Relaxed structures from a DFT study of gaseous SbFBr2; name: dibromofluoroantimony

They can include metastable forms and fragments. An ion may have rearranged or come apart. Learned potentials proposed many of the starting structures.

The neutral form of SbFBr2 (2 Br, 1 F and 1 Sb atoms, singlet), relaxed in ωB97X-D3(BJ):
4
pbc="F F F"
Sb -0.364 -0.792 0.02
F -1.327 0.512 1.014
Br -0.147 0.557 -2.028
Br 1.838 -0.276 0.994

The cation of SbFBr2 (2 Br, 1 F and 1 Sb atoms, charge +1, doublet), relaxed in ωB97X-D3(BJ):
4
pbc="F F F"
Sb -0.524 -0.938 0.21
F -1.371 0.441 1.136
Br 0.091 0.477 -1.794
Br 1.804 0.02 0.447

The anion of SbFBr2 (2 Br, 1 F and 1 Sb atoms, charge -1, doublet), relaxed in ωB97X-D3(BJ):
4
pbc="F F F"
Sb 0.416 -0.165 -0.321
F -1.042 0.412 0.804
Br -1.154 0.471 -2.454
Br 1.78 -0.718 1.97
